Relaxed crystal structures

IrTe3 (Pnnm), relaxed in r2SCAN+rVV10:
{"group": "Pnnm", "cell": {"a": 5.386, "b": 6.46, "c": 11.881}, "sites": [["Ir", "4e", 0, 0, 0.3303], ["Te", "4g", 0.2136, 0.365, 0], ["Te", "8h", 0.2126, 0.3713, 0.3381]]}

CoTe3 (Pnnm), relaxed in r2SCAN+rVV10:
{"group": "Pnnm", "cell": {"a": 5.288, "b": 6.316, "c": 11.523}, "sites": [["Co", "4e", 0, 0, 0.3311], ["Te", "4g", 0.2226, 0.3669, 0], ["Te", "8h", 0.2127, 0.3637, 0.3329]]}

OsTe3 (Pnnm), relaxed in r2SCAN+rVV10:
{"group": "Pnnm", "cell": {"a": 5.561, "b": 6.544, "c": 11.386}, "sites": [["Os", "4e", 0, 0, 0.3241], ["Te", "4g", 0.2178, 0.3729, 0], ["Te", "8h", 0.2017, 0.3647, 0.3361]]}

IrTe3 (P21/c), relaxed in r2SCAN+rVV10:
{"group": "P2_1/c", "cell": {"a": 7.709, "b": 11.578, "c": 11.471, "beta": 119.13}, "sites": [["Ir", "4e", 0.0012, 0.0003, 0.1819], ["Ir", "4e", 0.0519, 0.2105, 0.5169], ["Te", "4e", 0.1889, 0.6041, 0.5614], ["Te", "4e", 0.1916, 0.6188, 0.2233], ["Te", "4e", 0.1925, 0.6188, 0.903], ["Te", "4e", 0.2575, 0.1713, 0.2404], ["Te", "4e", 0.2587, 0.1681, 0.93], ["Te", "4e", 0.3248, 0.0546, 0.6065]]}

IrTe3 (P21/c), relaxed in r2SCAN+rVV10:
{"group": "P2_1/c", "cell": {"a": 9.074, "b": 6.478, "c": 14.493, "beta": 108.3}, "sites": [["Ir", "4e", 0.3366, 0.4922, 0.1687], ["Ir", "4e", 0.8295, 0.4898, 0.1678], ["Te", "4e", 0.1275, 0.3731, 0.2538], ["Te", "4e", 0.7925, 0.3708, 0.5822], ["Te", "4e", 0.4594, 0.3775, 0.9138], ["Te", "4e", 0.4632, 0.1149, 0.1647], ["Te", "4e", 0.1273, 0.126, 0.4983], ["Te", "4e", 0.7913, 0.1341, 0.8349]]}

IrTe3 (P21/c), relaxed in r2SCAN+rVV10:
{"group": "P2_1/c", "cell": {"a": 13.104, "b": 6.472, "c": 19.53, "beta": 132.36}, "sites": [["Ir", "4e", 0.0013, 0.008, 0.335], ["Ir", "4e", 0.335, 0.0111, 0.6449], ["Ir", "4e", 0.3293, -0.0068, 0.9789], ["Te", "4e", 0.0763, 0.6242, 0.328], ["Te", "4e", 0.0878, 0.6301, 0.6643], ["Te", "4e", 0.0858, 0.6218, 0.9957], ["Te", "4e", 0.2535, 0.3675, 0.2351], ["Te", "4e", 0.2505, 0.3856, 0.567], ["Te", "4e", 0.248, 0.3686, 0.9012], ["Te", "4e", 0.4147, 0.6304, 0.3945], ["Te", "4e", 0.405, 0.6416, 0.7259], ["Te", "4e", 0.4179, 0.6212, 0.0604]]}

IrTe3 (Pca21), relaxed in r2SCAN+rVV10:
{"group": "Pca2_1", "cell": {"a": 19.365, "b": 6.479, "c": 6.441}, "sites": [["Ir", "4a", 0.1656, 0.7485, 0], ["Ir", "4a", 0.4983, 0.7438, -0.0073], ["Te", "4a", 0.9592, 0.1258, 0.372], ["Te", "4a", 0.2919, 0.1197, 0.386], ["Te", "4a", 0.627, 0.1258, 0.3724], ["Te", "4a", 0.7103, 0.3818, 0.629], ["Te", "4a", 0.046, 0.3826, 0.6263], ["Te", "4a", 0.3768, 0.3715, 0.6265]]}

RhTe3 (P21/c), relaxed in r2SCAN+rVV10:
{"group": "P2_1/c", "cell": {"a": 13.096, "b": 6.48, "c": 19.554, "beta": 132.39}, "sites": [["Rh", "4e", 0.0009, 0.0103, 0.3351], ["Rh", "4e", 0.3356, 0.0126, 0.6453], ["Rh", "4e", 0.3302, -0.0074, 0.9794], ["Te", "4e", 0.0768, 0.6256, 0.328], ["Te", "4e", 0.0887, 0.6288, 0.6655], ["Te", "4e", 0.0863, 0.6175, 0.9957], ["Te", "4e", 0.2541, 0.3693, 0.2356], ["Te", "4e", 0.2531, 0.3861, 0.5678], ["Te", "4e", 0.248, 0.3662, 0.9022], ["Te", "4e", 0.4143, 0.6304, 0.3941], ["Te", "4e", 0.4053, 0.6437, 0.725], ["Te", "4e", 0.4175, 0.621, 0.0603]]}
